Relaxed point defects in W2Te2SSe (P21/c)

Each is one defect in a periodic cell, named by the atoms that it adds and removes. Nearby atoms may have rearranged, and its site needn't be the most stable one. Unless it was free, the lattice is the bulk crystal's, which may come from another functional.

One interstitial W atom (S16Se16Te32W33, charge +4), loosely relaxed in r2SCAN+rVV10:
97
Lattice="-6.7623 11.6135 -0.0109 -6.7623 -11.6135 -0.0109 -3.3673 0 13.8159" pbc="T T T"
Te -3.459 -4.601 1.247
W -3.233 -1.879 1.403
Te -3.36 1.116 1.444
Se -7.665 9.739 1.401
Te -6.715 -10.34 1.503
Te -10.135 -4.624 1.5
Te -6.816 -4.609 1.522
Te -10.147 1.216 1.527
Te -6.687 6.912 1.504
Te -6.791 1.239 1.59
Se -8.472 4.111 1.85
Se -8.465 -7.535 1.862
Se -8.517 -1.678 1.919
S -5.056 -7.483 1.994
S -11.659 -1.716 1.985
S -5.469 -1.718 1.961
S -5.065 4.061 2.017
W -8.534 7.941 3.252
W -8.476 -9.516 3.426
W -10.185 -6.542 3.446
W -6.725 -6.543 3.43
W -11.782 -3.619 3.428
W -5.055 -3.622 3.367
W -13.339 -0.697 3.356
W -11.806 2.219 3.44
W -6.745 5.035 3.442
W -10.173 5.168 3.402
W -8.506 -3.657 3.47
W -10.187 -0.685 3.51
W -6.823 -0.694 3.534
W -3.742 -0.64 3.542
W -8.51 2.183 3.472
W -5.048 2.161 3.473
S -10.127 7.082 4.817
S -10.168 -4.635 4.892
S -10.18 1.254 4.934
S -3.391 1.251 4.95
Se -6.749 -4.604 5.023
Se -13.513 1.199 5.02
Se -6.82 7.056 4.959
Se -6.791 1.268 5.101
Te -8.506 9.964 5.087
Te -8.454 -7.523 5.314
Te -8.503 4.18 5.332
Te -11.861 -1.716 5.409
Te -8.52 -1.714 5.412
Te -5.081 4.118 5.403
Te -11.808 4.164 5.356
Te -5.16 -1.772 5.477
Te -11.83 -4.141 8.444
Te -8.416 -9.941 8.495
Te -8.419 -4.134 8.526
Te -5.057 -4.137 8.487
Te -11.81 1.666 8.453
Te -8.41 1.655 8.538
Te -5.093 1.661 8.475
Te -8.421 7.474 8.502
Se -10.137 -7.037 8.789
Se -10.11 -1.236 8.824
Se -3.373 -1.231 8.817
Se -10.117 4.578 8.809
S -6.727 -7.023 8.948
S -13.487 -1.225 8.929
S -6.732 -1.229 9.014
S -6.742 4.578 8.952
W -8.405 -7.975 10.379
W -10.172 -5.09 10.384
W -6.71 -5.124 10.415
W -11.85 -2.224 10.387
W -8.399 -2.197 10.433
W -5.08 -2.236 10.434
W -13.468 0.684 10.379
W -10.151 0.725 10.409
W -3.406 0.753 10.384
W -11.844 3.588 10.385
W -8.397 3.628 10.408
W -5.094 3.592 10.401
W -10.147 6.53 10.401
W -6.715 6.489 10.397
W -8.384 9.432 10.384
W -6.714 0.686 10.453
S -11.83 -4.135 11.833
S -11.826 1.679 11.835
S -5.049 1.696 11.861
S -11.808 7.46 11.856
Se -8.455 -4.163 11.986
Se -15.188 1.687 11.951
Se -8.446 1.686 12.013
Se -8.421 7.487 11.984
Te -10.099 10.421 12.22
Te -10.141 -7.049 12.267
Te -13.491 -1.233 12.315
Te -10.159 -1.24 12.284
Te -13.502 4.548 12.315
Te -10.139 4.562 12.277
Te -6.736 4.576 12.34
Te -6.728 -1.273 12.407

One interstitial W atom (S16Se16Te32W33, charge +3, atomic moments summing to 0.9 μB), relaxed in r2SCAN+rVV10:
97
Lattice="-6.7623 11.6135 -0.0109 -6.7623 -11.6135 -0.0109 -3.3673 0 13.8159" pbc="T T T"
Te -3.463 -4.595 1.266
W -3.225 -1.871 1.372
Se -7.656 9.747 1.414
Te -6.708 -10.334 1.505
Te -10.136 -4.625 1.504
Te -6.813 -4.609 1.54
Te -3.36 1.1 1.454
Te -10.141 1.214 1.54
Te -6.69 6.909 1.514
Te -6.79 1.232 1.603
Se -8.466 4.106 1.847
Se -8.47 -7.54 1.857
Se -8.507 -1.679 1.928
S -5.049 -7.483 1.998
S -11.649 -1.712 1.996
S -5.464 -1.716 1.972
S -5.069 4.05 2.018
W -8.535 7.939 3.257
W -8.466 -9.518 3.422
W -6.732 -6.557 3.43
W -10.188 -6.549 3.445
W -11.781 -3.621 3.431
W -5.059 -3.608 3.382
W -13.337 -0.69 3.358
W -11.806 2.22 3.442
W -6.746 5.03 3.447
W -10.159 5.169 3.407
W -8.512 -3.659 3.476
W -10.174 -0.688 3.52
W -3.774 -0.655 3.548
W -8.508 2.185 3.481
W -5.052 2.153 3.482
W -6.822 -0.696 3.554
S -10.127 7.085 4.82
S -10.172 -4.644 4.895
S -3.385 1.236 4.945
S -10.179 1.253 4.939
Se -6.756 -4.615 5.021
Se -13.511 1.201 5.025
Se -6.821 7.057 4.96
Se -6.793 1.268 5.116
Te -8.515 9.972 5.073
Te -8.459 -7.532 5.311
Te -8.501 4.183 5.336
Te -11.863 -1.715 5.408
Te -8.524 -1.721 5.421
Te -5.08 4.111 5.403
Te -11.81 4.166 5.355
Te -5.172 -1.773 5.497
Te -11.83 -4.141 8.442
Te -8.414 -9.939 8.492
Te -8.419 -4.136 8.522
Te -5.057 -4.14 8.481
Te -11.811 1.669 8.451
Te -8.412 1.658 8.536
Te -5.086 1.664 8.47
Te -8.42 7.474 8.498
Se -10.135 -7.034 8.788
Se -10.118 -1.229 8.813
Se -3.368 -1.226 8.807
Se -10.118 4.58 8.805
S -6.727 -7.022 8.944
S -13.487 -1.222 8.924
S -6.732 -1.227 9.008
S -6.74 4.579 8.95
W -8.403 -7.975 10.377
W -10.172 -5.087 10.383
W -6.709 -5.123 10.408
W -11.849 -2.221 10.382
W -8.412 -2.191 10.422
W -5.072 -2.233 10.425
W -13.47 0.687 10.375
W -10.156 0.724 10.404
W -6.709 0.692 10.441
W -3.399 0.753 10.379
W -11.844 3.59 10.384
W -8.399 3.63 10.405
W -5.089 3.592 10.399
W -10.147 6.533 10.396
W -6.716 6.492 10.394
W -8.385 9.436 10.377
S -11.831 -4.131 11.83
S -11.828 1.681 11.833
S -11.808 7.465 11.85
S -5.046 1.694 11.857
Se -8.454 -4.155 11.981
Se -15.187 1.688 11.952
Se -8.444 1.684 12.006
Se -8.422 7.491 11.981
Te -10.097 10.422 12.217
Te -10.139 -7.047 12.266
Te -13.493 -1.231 12.31
Te -10.163 -1.239 12.282
Te -13.501 4.552 12.312
Te -10.139 4.565 12.274
Te -6.736 4.576 12.335
Te -6.736 -1.279 12.376

S in place of one W atom (S17Se16Te32W31, charge +2), loosely relaxed in r2SCAN+rVV10:
96
Lattice="-6.7623 11.6135 -0.0109 -6.7623 -11.6135 -0.0109 -3.3673 0 13.8159" pbc="T T T"
Te -10.302 1.136 1.442
Te -6.746 -10.453 1.456
Te -10.162 -4.619 1.485
Te -3.392 -4.604 1.503
Te -3.351 1.19 1.479
Te -6.756 6.983 1.534
Te -6.751 -4.623 1.572
Te -6.714 1.109 1.565
Se -8.459 -7.511 1.83
Se -8.475 -1.702 1.841
Se -1.695 -1.739 1.841
S -11.898 -1.779 1.929
Se -8.585 4.132 1.89
S -5.081 -7.529 2.034
S -5.016 -1.748 1.972
S -5.061 4.085 2.004
W -10.288 -0.762 3.347
W -8.467 -9.464 3.418
W -10.17 -6.527 3.432
W -8.513 -3.661 3.427
W -11.816 -3.64 3.425
W -13.501 -0.767 3.397
W -6.656 -0.847 3.42
W -3.394 -0.726 3.431
W -11.939 2.15 3.441
W -8.475 7.927 3.437
W -6.749 -6.598 3.45
W -5.018 -3.618 3.45
W -4.966 2.136 3.45
W -6.744 5.081 3.452
W -10.235 5.16 3.478
S -7.598 2.637 3.555
S -10.163 1.248 4.599
S -10.162 -4.616 4.881
S -3.33 1.176 4.894
S -10.157 7.047 4.915
Se -6.777 -4.608 5.017
Se -13.588 1.155 5.035
Se -6.588 1.034 5.098
Se -6.745 7.009 5.052
Te -8.479 -7.527 5.337
Te -8.501 -1.673 5.269
Te -8.454 9.901 5.318
Te -11.852 -1.694 5.371
Te -5.018 -1.728 5.403
Te -11.851 4.061 5.387
Te -5.055 4.1 5.393
Te -8.529 4.261 5.419
Te -11.826 -4.098 8.426
Te -5.07 -4.106 8.43
Te -11.828 1.695 8.411
Te -5.064 1.708 8.436
Te -8.427 -9.907 8.477
Te -8.427 -4.097 8.476
Te -8.425 1.701 8.472
Te -8.425 7.514 8.481
Se -10.131 -6.989 8.769
Se -10.133 -1.188 8.77
Se -3.365 -1.185 8.778
Se -10.13 4.62 8.767
S -6.74 -6.99 8.914
S -13.499 -1.188 8.905
S -6.74 -1.183 8.915
S -6.733 4.624 8.92
W -11.855 3.623 10.346
W -8.404 -7.939 10.356
W -6.723 -5.082 10.366
W -10.162 -5.039 10.36
W -11.853 -2.177 10.359
W -5.09 -2.179 10.359
W -8.406 -2.136 10.361
W -13.48 0.721 10.351
W -6.719 0.725 10.364
W -10.164 0.769 10.356
W -3.402 0.768 10.368
W -5.087 3.631 10.366
W -8.404 3.669 10.355
W -6.718 6.531 10.368
W -10.164 6.573 10.357
W -8.403 9.48 10.362
S -11.829 -4.089 11.802
S -11.831 1.717 11.795
S -5.067 1.72 11.811
S -11.831 7.525 11.795
Se -15.194 1.719 11.927
Se -8.439 1.719 11.949
Se -8.438 7.523 11.949
Se -8.438 -4.087 11.952
Te -10.143 -7.003 12.243
Te -10.143 -1.194 12.241
Te -10.148 4.603 12.233
Te -10.148 10.413 12.235
Te -13.509 -1.189 12.291
Te -6.74 -1.198 12.293
Te -13.502 4.605 12.284
Te -6.742 4.606 12.297

Se in place of one W atom (S16Se17Te32W31, charge +2), relaxed in r2SCAN+rVV10:
96
Lattice="-6.7623 11.6135 -0.0109 -6.7623 -11.6135 -0.0109 -3.3673 0 13.8159" pbc="T T T"
Te -6.951 -10.439 1.437
Te -9.927 1.168 1.404
Te -10.152 -4.608 1.495
Te -3.401 -4.606 1.517
Te -6.747 -4.531 1.52
Te -6.677 1.165 1.493
Te -3.445 1.167 1.451
Te -6.753 6.987 1.556
Se -8.423 -1.743 1.825
Se -1.71 -1.747 1.835
Se -8.428 -7.499 1.867
Se -8.51 4.096 1.946
S -11.82 -1.734 1.954
S -5.058 -1.735 1.996
S -5.075 4.11 1.996
S -5.108 -7.475 2.213
Se -11.815 1.361 3.209
W -8.612 -9.499 3.425
W -10.17 -6.53 3.431
W -6.743 -6.412 3.433
W -8.48 -3.669 3.441
W -11.807 -3.625 3.426
W -13.526 -0.788 3.396
W -10.112 -0.77 3.412
W -6.717 -0.763 3.434
W -3.409 -0.727 3.434
W -5.043 2.178 3.428
W -8.476 7.951 3.448
W -5.042 -3.626 3.467
W -8.32 2.076 3.457
W -6.732 5.047 3.469
W -10.207 5.208 3.556
S -10.157 -4.617 4.878
S -9.915 1.15 4.892
S -3.453 1.162 4.902
Se -13.721 1.21 5.019
Se -6.75 7.008 5.048
S -10.124 7.102 4.951
Se -6.774 -4.559 5.096
Se -6.664 1.15 5.074
Te -8.438 -7.507 5.296
Te -8.446 -1.717 5.332
Te -8.468 4.076 5.342
Te -8.462 9.925 5.328
Te -11.82 -1.678 5.351
Te -5.053 -1.698 5.383
Te -5.048 4.1 5.384
Te -11.818 4.285 5.488
Te -11.832 -4.107 8.413
Te -5.068 -4.108 8.423
Te -11.835 1.701 8.408
Te -5.066 1.707 8.436
Te -8.431 -9.909 8.481
Te -8.432 -4.108 8.476
Te -8.426 1.7 8.474
Te -8.427 7.506 8.474
Se -10.135 -6.996 8.766
Se -10.136 -1.191 8.756
Se -3.371 -1.188 8.775
Se -10.137 4.613 8.767
S -6.747 -6.998 8.916
S -13.504 -1.188 8.898
S -6.741 -1.186 8.908
S -6.74 4.619 8.917
W -11.857 -2.183 10.344
W -8.408 -2.139 10.35
W -13.479 0.721 10.349
W -10.17 0.761 10.346
W -11.861 3.624 10.347
W -10.17 6.567 10.349
W -8.411 -7.945 10.362
W -6.716 -5.089 10.358
W -10.17 -5.045 10.354
W -5.095 -2.183 10.354
W -6.718 0.72 10.36
W -3.405 0.762 10.369
W -5.092 3.629 10.366
W -8.407 3.668 10.356
W -6.718 6.53 10.362
W -8.407 9.471 10.351
S -11.832 -4.09 11.796
S -11.83 1.714 11.793
S -5.07 1.716 11.811
S -11.832 7.522 11.795
Se -8.437 -4.093 11.938
Se -15.2 1.713 11.937
Se -8.442 1.712 11.937
Se -8.443 7.519 11.943
Te -10.145 -7.003 12.244
Te -10.147 -1.204 12.225
Te -10.151 4.603 12.234
Te -10.148 10.403 12.228
Te -13.506 -1.208 12.276
Te -6.744 -1.206 12.287
Te -13.507 4.604 12.288
Te -6.745 4.605 12.296

Se in place of one W atom (S16Se17Te32W31, charge +1, atomic moments summing to 0.8 μB), relaxed in r2SCAN+rVV10:
96
Lattice="-6.7623 11.6135 -0.0109 -6.7623 -11.6135 -0.0109 -3.3673 0 13.8159" pbc="T T T"
Te -6.945 -10.436 1.447
Te -9.94 1.173 1.413
Te -10.151 -4.604 1.495
Te -3.396 -4.6 1.516
Te -6.748 -4.55 1.536
Te -6.683 1.167 1.502
Te -3.449 1.17 1.456
Te -6.75 7.001 1.555
Se -8.42 -1.745 1.819
Se -1.715 -1.743 1.831
Se -8.434 -7.501 1.867
Se -8.489 4.106 1.914
S -11.818 -1.724 1.967
S -5.058 -1.734 1.992
S -5.072 4.109 1.992
S -5.091 -7.509 2.219
Se -11.816 1.341 3.244
W -8.609 -9.497 3.424
W -10.174 -6.526 3.429
W -6.735 -6.45 3.442
W -8.484 -3.661 3.439
W -11.803 -3.623 3.428
W -13.544 -0.785 3.401
W -10.094 -0.767 3.414
W -6.718 -0.769 3.433
W -3.413 -0.729 3.432
W -8.334 2.105 3.445
W -5.044 2.179 3.428
W -8.478 7.958 3.444
W -5.039 -3.622 3.462
W -6.727 5.054 3.459
W -10.192 5.179 3.519
S -10.158 -4.615 4.88
S -9.912 1.15 4.9
S -3.455 1.164 4.901
S -10.128 7.076 4.932
Se -13.731 1.2 5.028
Se -6.751 7.011 5.043
Se -6.773 -4.569 5.076
Se -6.678 1.157 5.06
Te -8.447 -7.508 5.295
Te -11.819 -1.674 5.348
Te -8.441 -1.717 5.336
Te -8.462 4.09 5.329
Te -8.471 9.919 5.33
Te -5.055 -1.7 5.38
Te -5.053 4.106 5.381
Te -11.817 4.269 5.478
Te -11.831 -4.107 8.416
Te -5.07 -4.108 8.425
Te -11.834 1.704 8.41
Te -5.067 1.707 8.437
Te -8.432 -9.908 8.481
Te -8.431 -4.108 8.477
Te -8.426 1.704 8.475
Te -8.428 7.506 8.474
Se -10.134 -6.995 8.767
Se -10.134 -1.188 8.757
Se -3.372 -1.187 8.773
Se -10.134 4.615 8.765
S -6.746 -6.997 8.917
S -13.504 -1.186 8.897
S -6.741 -1.186 8.909
S -6.739 4.62 8.916
W -11.855 -2.182 10.344
W -13.481 0.721 10.349
W -10.169 0.764 10.349
W -11.858 3.625 10.35
W -8.411 -7.944 10.363
W -6.718 -5.087 10.361
W -10.168 -5.043 10.357
W -5.094 -2.183 10.357
W -8.409 -2.138 10.351
W -6.719 0.721 10.362
W -3.404 0.762 10.37
W -5.091 3.629 10.368
W -8.408 3.671 10.358
W -6.719 6.53 10.363
W -10.168 6.569 10.352
W -8.409 9.473 10.351
S -11.832 -4.088 11.798
S -11.831 1.715 11.797
S -5.069 1.716 11.813
S -11.831 7.522 11.797
Se -8.438 -4.091 11.944
Se -15.2 1.713 11.94
Se -8.441 1.715 11.94
Se -8.441 7.521 11.944
Te -10.145 -7.003 12.246
Te -10.147 -1.202 12.227
Te -10.15 4.606 12.237
Te -10.147 10.405 12.23
Te -13.506 -1.206 12.276
Te -6.744 -1.206 12.289
Te -13.507 4.605 12.289
Te -6.744 4.607 12.297

Se in place of one W atom (S16Se17Te32W31, charge -1, atomic moments summing to 0.8 μB), loosely relaxed in r2SCAN+rVV10:
96
Lattice="-6.7623 11.6135 -0.0109 -6.7623 -11.6135 -0.0109 -3.3673 0 13.8159" pbc="T T T"
Te -10.303 1.189 1.45
Te -6.8 -10.447 1.515
Te -10.148 -4.604 1.5
Te -3.389 -4.607 1.505
Te -6.593 1.194 1.49
Te -3.35 1.175 1.481
Te -6.746 7.007 1.546
Te -6.747 -4.607 1.555
Se -8.448 -7.518 1.842
Se -1.692 -1.739 1.845
Se -8.454 -1.707 1.859
Se -8.447 4.118 1.886
S -5.052 -7.523 2.025
S -11.862 -1.745 1.957
S -5.035 -1.74 1.968
S -5.058 4.101 2.012
W -8.479 -9.492 3.432
W -6.727 -6.57 3.444
W -10.166 -6.528 3.435
W -8.482 -3.671 3.439
W -11.812 -3.621 3.429
W -5.035 -3.62 3.438
W -13.503 -0.778 3.421
W -10.277 -0.756 3.434
W -6.636 -0.781 3.439
W -3.404 -0.743 3.433
Se -8.459 1.268 3.395
W -11.944 2.156 3.443
W -10.16 5.124 3.441
W -6.718 5.079 3.44
W -8.485 7.937 3.433
W -4.929 2.181 3.454
S -10.15 -4.614 4.876
S -10.408 1.141 4.942
S -3.332 1.155 4.909
S -10.159 7.012 4.887
Se -6.759 -4.615 5.032
Se -6.758 7.004 5.036
Se -13.597 1.15 5.053
Se -6.531 1.156 5.111
Te -8.459 -7.511 5.319
Te -8.465 -1.691 5.307
Te -8.458 4.149 5.332
Te -8.468 9.888 5.313
Te -11.864 -1.737 5.384
Te -5.032 -1.731 5.389
Te -11.81 4.105 5.352
Te -5.065 4.122 5.369
Te -11.828 -4.098 8.413
Te -5.067 -4.099 8.43
Te -11.832 1.719 8.42
Te -5.062 1.719 8.432
Te -8.426 -9.894 8.482
Te -8.425 -4.094 8.474
Te -8.425 1.719 8.468
Te -8.428 7.517 8.47
Se -10.129 -6.983 8.766
Se -10.132 -1.174 8.757
Se -3.368 -1.175 8.773
Se -10.133 4.627 8.76
S -6.737 -6.982 8.918
S -13.503 -1.173 8.9
S -6.739 -1.173 8.909
S -6.738 4.629 8.913
W -11.853 -2.17 10.344
W -8.405 -7.929 10.363
W -6.718 -5.074 10.367
W -10.164 -5.03 10.356
W -5.09 -2.169 10.358
W -8.408 -2.126 10.352
W -13.479 0.733 10.354
W -6.716 0.736 10.36
W -10.163 0.777 10.352
W -3.401 0.776 10.37
W -11.851 3.641 10.36
W -5.089 3.64 10.366
W -8.409 3.684 10.355
W -6.717 6.539 10.359
W -10.163 6.577 10.355
W -8.406 9.485 10.355
S -11.831 -4.077 11.797
S -11.827 1.727 11.802
S -5.067 1.73 11.811
S -11.827 7.535 11.798
Se -8.438 -4.077 11.948
Se -15.199 1.729 11.94
Se -8.437 1.729 11.944
Se -8.436 7.531 11.946
Te -10.144 -6.992 12.243
Te -10.146 -1.19 12.232
Te -10.144 10.421 12.236
Te -13.502 -1.194 12.283
Te -6.742 -1.19 12.29
Te -13.501 4.618 12.299
Te -10.144 4.618 12.25
Te -6.744 4.619 12.297

Te in place of one W atom (S16Se16Te33W31, charge +2), relaxed in r2SCAN+rVV10:
96
Lattice="-6.7623 11.6135 -0.0109 -6.7623 -11.6135 -0.0109 -3.3673 0 13.8159" pbc="T T T"
Te -10.311 1.031 1.447
Te -3.363 1.147 1.436
Te -6.801 -10.461 1.515
Te -10.134 -4.651 1.49
Te -6.727 -4.646 1.532
Te -3.367 -4.649 1.496
Te -6.593 1.087 1.539
Te -6.722 7.038 1.518
Se -8.439 -7.54 1.825
Se -1.69 -1.762 1.833
Se -8.442 -1.711 1.845
Se -8.317 4.219 1.83
S -11.906 -1.802 1.929
S -4.965 -1.812 1.922
S -5.063 -7.555 1.999
S -5.057 4.061 2.047
W -6.569 -0.857 3.349
W -8.479 -9.494 3.427
W -10.147 -6.572 3.431
W -6.725 -6.597 3.438
W -8.453 -3.694 3.413
W -5.023 -3.656 3.43
W -11.809 -3.65 3.427
W -10.31 -0.879 3.402
W -13.508 -0.806 3.416
W -3.392 -0.76 3.415
W -11.924 2.13 3.44
W -8.466 7.913 3.435
W -4.877 2.099 3.468
W -10.186 5.096 3.456
W -6.665 5.165 3.464
Te -9.004 2.394 3.591
S -10.119 -4.636 4.859
Se -6.606 1.15 4.904
S -3.29 1.118 4.916
S -10.159 6.994 4.889
Se -6.751 -4.634 5.027
S -10.441 0.919 4.991
Se -13.587 1.133 5.041
Se -6.731 7.053 5.08
Te -8.437 -1.691 5.24
Te -8.448 -7.539 5.331
Te -8.476 9.877 5.321
Te -11.885 -1.786 5.4
Te -5.017 -1.735 5.398
Te -11.839 4.07 5.389
Te -5.036 4.063 5.374
Te -8.396 4.381 5.495
Te -11.823 -4.082 8.425
Te -5.067 -4.085 8.433
Te -11.833 1.728 8.427
Te -5.066 1.719 8.418
Te -8.425 -9.885 8.48
Te -8.423 -4.08 8.474
Te -8.427 1.725 8.464
Te -8.425 7.535 8.482
Se -10.129 -6.969 8.761
Se -10.132 -1.164 8.758
Se -3.367 -1.165 8.772
Se -10.14 4.645 8.769
S -6.739 -6.967 8.916
S -13.5 -1.16 8.906
S -6.741 -1.164 8.906
S -6.738 4.648 8.911
W -8.407 3.691 10.348
W -8.406 -7.921 10.356
W -6.719 -5.061 10.367
W -10.159 -5.019 10.357
W -11.849 -2.157 10.352
W -5.091 -2.158 10.355
W -8.408 -2.115 10.352
W -13.483 0.748 10.358
W -6.719 0.747 10.353
W -10.161 0.788 10.352
W -3.403 0.787 10.362
W -11.856 3.649 10.356
W -5.09 3.648 10.352
W -10.162 6.597 10.359
W -6.717 6.554 10.364
W -8.405 9.5 10.358
S -11.825 -4.067 11.799
S -11.826 1.738 11.802
S -5.069 1.742 11.802
S -11.829 7.55 11.799
Se -8.436 -4.065 11.949
Se -15.205 1.741 11.937
Se -8.436 1.74 11.939
Se -8.434 7.547 11.95
Te -10.147 -6.988 12.232
Te -10.14 -1.174 12.236
Te -10.141 4.629 12.234
Te -10.148 10.436 12.23
Te -13.505 -1.181 12.283
Te -6.742 -1.177 12.282
Te -13.507 4.625 12.286
Te -6.741 4.622 12.287

Te in place of one W atom (S16Se16Te33W31, charge +1, atomic moments summing to 0.8 μB), relaxed in r2SCAN+rVV10:
96
Lattice="-6.7623 11.6135 -0.0109 -6.7623 -11.6135 -0.0109 -3.3673 0 13.8159" pbc="T T T"
Te -10.318 1.022 1.437
Te -6.795 -10.463 1.513
Te -10.131 -4.642 1.493
Te -6.734 -4.637 1.541
Te -3.378 -4.627 1.494
Te -3.356 1.153 1.464
Te -6.727 7.031 1.522
Te -6.629 1.109 1.569
Se -8.438 -7.547 1.834
Se -1.69 -1.755 1.84
Se -8.351 4.254 1.782
S -11.9 -1.805 1.932
S -4.985 -1.794 1.945
Se -8.435 -1.708 1.864
S -5.059 -7.553 1.993
S -5.046 4.062 2.033
W -8.469 -9.513 3.429
W -10.15 -6.561 3.432
W -6.719 -6.597 3.435
W -11.809 -3.655 3.428
W -8.461 -3.688 3.425
W -5.02 -3.658 3.434
W -10.304 -0.878 3.409
W -13.499 -0.804 3.417
W -6.584 -0.841 3.397
W -3.394 -0.762 3.428
W -11.912 2.127 3.43
W -10.18 5.109 3.439
W -6.659 5.144 3.45
W -8.47 7.915 3.434
W -4.915 2.116 3.46
Te -8.942 2.389 3.534
S -10.127 -4.636 4.867
S -3.312 1.127 4.913
S -10.155 6.992 4.889
Se -6.75 -4.64 5.027
S -10.408 0.938 4.969
Se -13.57 1.133 5.042
Se -6.621 1.132 4.97
Se -6.736 7.036 5.068
Te -8.446 -7.538 5.32
Te -8.442 -1.695 5.264
Te -8.469 9.879 5.317
Te -11.88 -1.789 5.397
Te -5.015 -1.756 5.4
Te -11.824 4.069 5.371
Te -5.034 4.072 5.373
Te -8.4 4.365 5.471
Te -11.825 -4.084 8.423
Te -5.067 -4.087 8.431
Te -11.832 1.726 8.426
Te -5.066 1.721 8.419
Te -8.425 -9.888 8.479
Te -8.424 -4.081 8.472
Te -8.427 1.724 8.465
Te -8.425 7.532 8.479
Se -10.129 -6.971 8.759
Se -10.133 -1.164 8.757
Se -3.367 -1.165 8.771
Se -10.138 4.642 8.768
S -6.739 -6.97 8.913
S -13.5 -1.163 8.903
S -6.74 -1.165 8.905
S -6.739 4.645 8.911
W -11.85 -2.158 10.349
W -8.407 -7.921 10.355
W -6.718 -5.062 10.364
W -10.16 -5.021 10.355
W -5.091 -2.159 10.354
W -8.409 -2.115 10.351
W -13.481 0.744 10.356
W -6.719 0.746 10.354
W -10.161 0.786 10.354
W -3.403 0.787 10.362
W -11.856 3.648 10.355
W -5.09 3.647 10.354
W -8.406 3.688 10.351
W -10.163 6.595 10.357
W -6.716 6.551 10.363
W -8.406 9.498 10.356
S -11.825 -4.068 11.797
S -11.827 1.737 11.802
S -5.069 1.74 11.803
S -11.83 7.548 11.798
Se -8.437 -4.066 11.947
Se -15.203 1.74 11.935
Se -8.436 1.738 11.944
Se -8.435 7.545 11.948
Te -10.146 -6.987 12.233
Te -10.142 -1.176 12.237
Te -10.141 4.627 12.234
Te -10.148 10.434 12.229
Te -13.504 -1.184 12.282
Te -6.743 -1.179 12.283
Te -13.507 4.626 12.284
Te -6.741 4.622 12.289

Te in place of one W atom (S16Se16Te33W31, charge -1, atomic moments summing to 0.8 μB), relaxed in r2SCAN+rVV10:
96
Lattice="-6.7623 11.6135 -0.0109 -6.7623 -11.6135 -0.0109 -3.3673 0 13.8159" pbc="T T T"
Te -6.777 -10.465 1.53
Te -10.141 -4.636 1.497
Te -3.4 -4.612 1.505
Te -10.265 1.092 1.491
Te -6.629 1.092 1.547
Te -3.358 1.154 1.495
Te -6.735 7.006 1.546
Te -6.753 -4.633 1.553
Se -8.446 4.333 1.604
Se -1.692 -1.748 1.844
Se -8.453 -7.56 1.857
S -11.886 -1.786 1.937
Se -8.456 -1.698 1.892
S -5.059 -7.565 2.011
S -5.008 -1.785 1.95
S -5.071 4.05 2.016
W -8.476 -9.542 3.442
W -10.179 -6.556 3.434
W -6.723 -6.595 3.441
W -8.484 -3.692 3.437
W -11.803 -3.648 3.428
W -5.036 -3.648 3.44
W -6.603 -0.866 3.438
W -13.497 -0.807 3.425
W -10.308 -0.828 3.431
W -3.406 -0.771 3.439
W -11.911 2.13 3.439
W -10.164 5.102 3.421
W -6.737 5.071 3.43
W -8.483 7.926 3.43
W -4.941 2.132 3.456
Te -8.472 2.492 3.482
S -10.149 -4.644 4.879
S -10.308 1.059 4.9
S -3.346 1.123 4.918
S -10.16 6.987 4.876
Se -6.763 -4.643 5.031
Se -6.748 6.998 5.029
Se -13.56 1.125 5.054
Se -6.609 1.07 5.066
Te -8.463 -7.546 5.307
Te -8.466 -1.692 5.277
Te -11.809 4.063 5.347
Te -8.467 9.873 5.318
Te -11.875 -1.774 5.4
Te -5.018 -1.776 5.408
Te -5.082 4.068 5.362
Te -8.464 4.382 5.546
Te -11.828 -4.09 8.415
Te -5.066 -4.091 8.424
Te -11.831 1.72 8.416
Te -5.063 1.722 8.422
Te -8.424 -9.894 8.472
Te -8.426 -4.085 8.468
Te -8.426 1.718 8.462
Te -8.424 7.531 8.473
Se -10.133 -6.975 8.755
Se -10.134 -1.167 8.754
Se -3.365 -1.168 8.771
Se -10.138 4.636 8.766
S -6.74 -6.975 8.907
S -13.503 -1.166 8.899
S -6.739 -1.167 8.903
S -6.736 4.639 8.91
W -8.41 -7.926 10.349
W -11.854 -2.162 10.344
W -8.409 -2.118 10.348
W -8.404 3.682 10.348
W -6.718 -5.066 10.358
W -10.163 -5.025 10.351
W -5.09 -2.163 10.352
W -13.481 0.74 10.353
W -6.718 0.743 10.354
W -10.161 0.783 10.351
W -3.401 0.785 10.363
W -11.858 3.643 10.351
W -5.088 3.645 10.357
W -6.718 6.546 10.36
W -10.162 6.592 10.352
W -8.403 9.495 10.358
S -11.828 -4.07 11.795
S -11.828 1.733 11.8
S -5.068 1.736 11.805
S -11.83 7.544 11.795
Se -8.438 -4.069 11.942
Se -15.201 1.738 11.936
Se -8.435 1.734 11.945
Se -8.435 7.541 11.948
Te -10.145 -6.99 12.235
Te -10.145 -1.182 12.234
Te -10.139 4.622 12.228
Te -10.146 10.431 12.232
Te -13.502 -1.183 12.287
Te -6.742 -1.183 12.284
Te -13.513 4.624 12.277
Te -6.742 4.62 12.291
